Relaxed surfaces of Ti4SnN2 (Cmcm)

Miller indices refer to the conventional cell with roughly a = 3.2 Å, b = 10.4 Å, c = 10.9 Å. A slab's termination, or an adsorbate's site, needn't be the most stable one. Unless it was free, the lattice is the bulk crystal's, which may come from another functional.

A (130) slab (16 N, 8 Sn and 32 Ti atoms), relaxed in r2SCAN:
56
Lattice="7.1546 0 0 0 10.945 0 0 0 23.3621" pbc="T T F"
Sn 6.992 8.209 6.923
Ti 4.884 6.537 7.723
Ti 2.447 8.209 7.748
Ti 4.884 9.88 7.723
N 2.881 6.2 7.969
N 2.881 10.218 7.969
N 5.635 0.672 8.318
Sn 1.488 2.736 8.298
N 5.635 4.801 8.318
Ti 0.545 5.581 8.357
Ti 0.545 10.837 8.357
Ti 5.946 2.736 8.583
Ti 3.645 1.093 8.703
Ti 3.645 4.379 8.703
Sn 4.838 8.209 9.79
Ti 0.365 8.209 9.907
Ti 2.664 6.538 9.994
Ti 2.664 9.879 9.994
N 0.608 6.117 10.315
N 0.608 10.301 10.315
Ti 5.637 5.479 10.53
Ti 5.637 10.938 10.53
N 3.516 0.681 10.721
N 3.516 4.791 10.721
Ti 3.844 2.736 10.955
Ti 1.524 1.111 11.059
Ti 1.524 4.362 11.059
Sn 6.53 2.736 11.177
Sn 2.622 8.209 12.185
Ti 0.474 6.583 12.303
Ti 0.474 9.834 12.303
Ti 5.308 8.209 12.407
N 5.636 6.154 12.641
N 5.636 10.264 12.641
Ti 3.515 0.007 12.832
Ti 3.515 5.466 12.832
N 1.39 0.644 13.048
N 1.39 4.828 13.048
Ti 6.489 1.066 13.368
Ti 6.489 4.407 13.368
Ti 1.633 2.736 13.455
Sn 4.315 2.736 13.572
Ti 5.508 6.566 14.66
Ti 5.508 9.851 14.66
Ti 3.207 8.209 14.779
Ti 1.453 0.108 15.005
Ti 1.453 5.364 15.005
N 3.517 6.144 15.044
N 3.517 10.273 15.044
Sn 0.51 8.209 15.065
N 6.271 0.727 15.393
N 6.271 4.745 15.393
Ti 4.269 1.065 15.639
Ti 6.706 2.736 15.614
Ti 4.269 4.408 15.639
Sn 2.161 2.736 16.439

A (130) slab with Cl added as an adsorbate (1 Cl, 16 N, 8 Sn and 32 Ti atoms), relaxed in r2SCAN with the first 32 atoms held:
57
Lattice="7.1546 0 0 0 10.945 0 0 0 23.3621" pbc="T T F"
Sn 6.992 8.209 5.673
Ti 4.884 6.537 6.473
Ti 2.447 8.209 6.498
Ti 4.884 9.88 6.473
N 2.881 6.2 6.719
N 2.881 10.218 6.719
Sn 1.488 2.736 7.048
N 5.635 0.672 7.068
N 5.635 4.801 7.068
Ti 0.545 5.581 7.107
Ti 0.545 10.837 7.107
Ti 5.946 2.736 7.333
Ti 3.645 1.093 7.453
Ti 3.645 4.379 7.453
Sn 4.838 8.209 8.54
Ti 2.664 6.538 8.744
Ti 0.365 8.209 8.657
Ti 2.664 9.879 8.744
N 0.608 6.117 9.065
N 0.608 10.301 9.065
Ti 5.637 5.479 9.28
Ti 5.637 10.938 9.28
N 3.516 0.681 9.471
N 3.516 4.791 9.471
Ti 3.844 2.736 9.705
Ti 1.524 1.111 9.809
Ti 1.524 4.362 9.809
Sn 6.53 2.736 9.927
Sn 2.622 8.209 10.935
Ti 0.474 6.583 11.053
Ti 0.474 9.834 11.053
Ti 5.308 8.209 11.157
N 5.627 6.149 11.397
N 5.627 10.268 11.397
Ti 3.5 0.016 11.601
Ti 3.5 5.456 11.601
N 1.372 0.647 11.798
N 1.372 4.826 11.798
Ti 6.47 1.078 12.102
Ti 1.609 2.736 12.127
Ti 6.47 4.395 12.102
Sn 4.286 2.736 12.364
Ti 5.48 6.557 13.407
Ti 5.48 9.861 13.407
Ti 3.185 8.209 13.554
Ti 1.421 0.131 13.754
Ti 1.421 5.341 13.754
N 3.503 6.136 13.813
Sn 0.485 8.209 13.77
N 3.503 10.281 13.813
N 6.293 0.692 14.09
N 6.293 4.78 14.09
Ti 6.619 2.736 14.409
Ti 4.29 1.078 14.479
Ti 4.29 4.394 14.479
Sn 2.046 2.736 15.037
Cl 5.178 2.736 16.339

A (130) slab with Cl added as an adsorbate (1 Cl, 16 N, 8 Sn and 32 Ti atoms), relaxed in r2SCAN with the first 32 atoms held:
57
Lattice="7.1546 0 0 0 10.945 0 0 0 23.3621" pbc="T T F"
Sn 6.992 8.209 5.673
Ti 4.884 6.537 6.473
Ti 2.447 8.209 6.498
Ti 4.884 9.88 6.473
N 2.881 6.2 6.719
N 2.881 10.218 6.719
Sn 1.488 2.736 7.048
N 5.635 0.672 7.068
N 5.635 4.801 7.068
Ti 0.545 5.581 7.107
Ti 0.545 10.837 7.107
Ti 5.946 2.736 7.333
Ti 3.645 1.093 7.453
Ti 3.645 4.379 7.453
Sn 4.838 8.209 8.54
Ti 2.664 6.538 8.744
Ti 0.365 8.209 8.657
Ti 2.664 9.879 8.744
N 0.608 6.117 9.065
N 0.608 10.301 9.065
Ti 5.637 5.479 9.28
Ti 5.637 10.938 9.28
N 3.516 0.681 9.471
N 3.516 4.791 9.471
Ti 3.844 2.736 9.705
Ti 1.524 1.111 9.809
Ti 1.524 4.362 9.809
Sn 6.53 2.736 9.927
Sn 2.622 8.209 10.935
Ti 0.474 6.583 11.053
Ti 0.474 9.834 11.053
Ti 5.308 8.209 11.157
N 5.639 6.158 11.413
N 5.639 10.259 11.414
Ti 3.527 0.02 11.578
Ti 3.528 5.452 11.577
N 1.39 0.645 11.788
N 1.39 4.827 11.788
Ti 6.491 1.069 12.115
Ti 6.49 4.404 12.114
Ti 1.633 2.736 12.189
Sn 4.315 2.736 12.322
Ti 5.489 6.567 13.452
Ti 5.487 9.849 13.45
Sn 0.582 8.208 13.609
Ti 3.261 8.208 13.606
Ti 1.475 0.108 13.73
Ti 1.472 5.365 13.729
N 3.475 6.066 13.72
N 3.477 10.349 13.721
N 6.276 0.731 14.135
N 6.277 4.741 14.137
Ti 4.281 1.082 14.401
Ti 6.717 2.737 14.36
Ti 4.281 4.391 14.402
Sn 2.16 2.736 15.186
Cl 4.892 8.208 15.413

A (130) slab with Cl added as an adsorbate (1 Cl, 16 N, 8 Sn and 32 Ti atoms), relaxed in r2SCAN with the first 32 atoms held:
57
Lattice="7.1546 0 0 0 10.945 0 0 0 23.3621" pbc="T T F"
Sn 6.992 8.209 5.673
Ti 4.884 6.537 6.473
Ti 2.447 8.209 6.498
Ti 4.884 9.88 6.473
N 2.881 6.2 6.719
N 2.881 10.218 6.719
Sn 1.488 2.736 7.048
N 5.635 0.672 7.068
N 5.635 4.801 7.068
Ti 0.545 5.581 7.107
Ti 0.545 10.837 7.107
Ti 5.946 2.736 7.333
Ti 3.645 1.093 7.453
Ti 3.645 4.379 7.453
Sn 4.838 8.209 8.54
Ti 2.664 6.538 8.744
Ti 0.365 8.209 8.657
Ti 2.664 9.879 8.744
N 0.608 6.117 9.065
N 0.608 10.301 9.065
Ti 5.637 5.479 9.28
Ti 5.637 10.938 9.28
N 3.516 0.681 9.471
N 3.516 4.791 9.471
Ti 3.844 2.736 9.705
Ti 1.524 1.111 9.809
Ti 1.524 4.362 9.809
Sn 6.53 2.736 9.927
Sn 2.622 8.209 10.935
Ti 0.474 6.583 11.053
Ti 0.474 9.834 11.053
Ti 5.308 8.209 11.157
N 5.626 6.145 11.385
N 5.631 10.267 11.385
Ti 3.516 0.022 11.576
Ti 3.495 5.48 11.589
N 1.371 0.64 11.795
N 1.393 4.818 11.791
Ti 6.456 1.079 12.117
Ti 1.617 2.72 12.146
Ti 6.487 4.396 12.093
Sn 4.292 2.783 12.416
Ti 5.499 6.55 13.393
Ti 5.498 9.843 13.4
Ti 3.198 8.181 13.534
Ti 1.427 0.098 13.743
Ti 1.411 5.341 13.746
N 3.514 6.119 13.768
Sn 0.496 8.2 13.786
N 3.507 10.26 13.793
N 6.272 0.722 14.132
N 6.346 4.762 14.082
Ti 6.685 2.762 14.348
Ti 4.276 1.024 14.41
Ti 4.337 4.507 14.699
Sn 2.151 2.695 15.102
Cl 4.584 5.027 16.869

A (130) slab (16 N, 8 Sn and 32 Ti atoms), relaxed in HSE06+D4 with the first 32 atoms held:
56
Lattice="7.1546 0 0 0 10.945 0 0 0 23.3621" pbc="T T F"
Sn 6.992 8.209 5.673
Ti 4.884 6.537 6.473
Ti 2.447 8.209 6.498
Ti 4.884 9.88 6.473
N 2.881 6.2 6.719
N 2.881 10.218 6.719
Sn 1.488 2.736 7.048
N 5.635 0.672 7.068
N 5.635 4.801 7.068
Ti 0.545 5.581 7.107
Ti 0.545 10.837 7.107
Ti 5.946 2.736 7.333
Ti 3.645 1.093 7.453
Ti 3.645 4.379 7.453
Sn 4.838 8.209 8.54
Ti 2.664 6.538 8.744
Ti 0.365 8.209 8.657
Ti 2.664 9.879 8.744
N 0.608 6.117 9.065
N 0.608 10.301 9.065
Ti 5.637 5.479 9.28
Ti 5.637 10.938 9.28
N 3.516 0.681 9.471
N 3.516 4.791 9.471
Ti 3.844 2.736 9.705
Ti 1.524 1.111 9.809
Ti 1.524 4.362 9.809
Sn 6.53 2.736 9.927
Sn 2.622 8.209 10.935
Ti 0.474 6.583 11.053
Ti 0.474 9.834 11.053
Ti 5.308 8.209 11.157
N 5.639 6.171 11.365
N 5.639 10.247 11.365
Ti 3.509 0.01 11.54
Ti 3.509 5.462 11.54
N 1.388 0.647 11.757
N 1.388 4.826 11.757
Ti 6.47 1.047 12.08
Ti 6.47 4.425 12.08
Ti 1.609 2.736 12.158
Sn 4.304 2.736 12.277
Ti 5.481 6.55 13.375
Ti 5.481 9.868 13.375
Ti 3.188 8.209 13.489
Ti 1.47 0.115 13.685
Ti 1.47 5.358 13.685
N 3.492 6.149 13.749
Sn 0.485 8.209 13.74
N 3.492 10.269 13.749
N 6.22 0.749 14.08
N 6.22 4.724 14.08
Ti 4.233 1.06 14.319
Ti 6.663 2.736 14.287
Ti 4.233 4.412 14.319
Sn 2.129 2.736 15.092

A (130) slab with Cl added as an adsorbate (1 Cl, 16 N, 8 Sn and 32 Ti atoms), relaxed in HSE06+D4 with the first 32 atoms held:
57
Lattice="7.1546 0 0 0 10.945 0 0 0 23.3621" pbc="T T F"
Sn 6.992 8.209 5.673
Ti 4.884 6.537 6.473
Ti 2.447 8.209 6.498
Ti 4.884 9.88 6.473
N 2.881 6.2 6.719
N 2.881 10.218 6.719
Sn 1.488 2.736 7.048
N 5.635 0.672 7.068
N 5.635 4.801 7.068
Ti 0.545 5.581 7.107
Ti 0.545 10.837 7.107
Ti 5.946 2.736 7.333
Ti 3.645 1.093 7.453
Ti 3.645 4.379 7.453
Sn 4.838 8.209 8.54
Ti 2.664 6.538 8.744
Ti 0.365 8.209 8.657
Ti 2.664 9.879 8.744
N 0.608 6.117 9.065
N 0.608 10.301 9.065
Ti 5.637 5.479 9.28
Ti 5.637 10.938 9.28
N 3.516 0.681 9.471
N 3.516 4.791 9.471
Ti 3.844 2.736 9.705
Ti 1.524 1.111 9.809
Ti 1.524 4.362 9.809
Sn 6.53 2.736 9.927
Sn 2.622 8.209 10.935
Ti 0.474 6.583 11.053
Ti 0.474 9.834 11.053
Ti 5.308 8.209 11.157
N 5.629 6.163 11.375
N 5.629 10.254 11.375
Ti 3.484 0.027 11.56
Ti 3.484 5.445 11.56
N 1.358 0.651 11.76
N 1.358 4.822 11.76
Ti 6.448 1.063 12.062
Ti 1.587 2.736 12.086
Ti 6.448 4.409 12.062
Sn 4.27 2.736 12.308
Ti 5.432 6.528 13.371
Ti 5.432 9.89 13.371
Ti 3.143 8.209 13.518
Ti 1.445 0.129 13.684
Ti 1.445 5.344 13.684
Sn 0.44 8.209 13.692
N 3.46 6.148 13.766
N 3.46 10.269 13.766
N 6.208 0.718 14.015
N 6.208 4.755 14.015
Ti 6.527 2.736 14.345
Ti 4.22 1.089 14.404
Ti 4.22 4.384 14.404
Sn 1.973 2.736 14.935
Cl 5.078 2.736 16.251
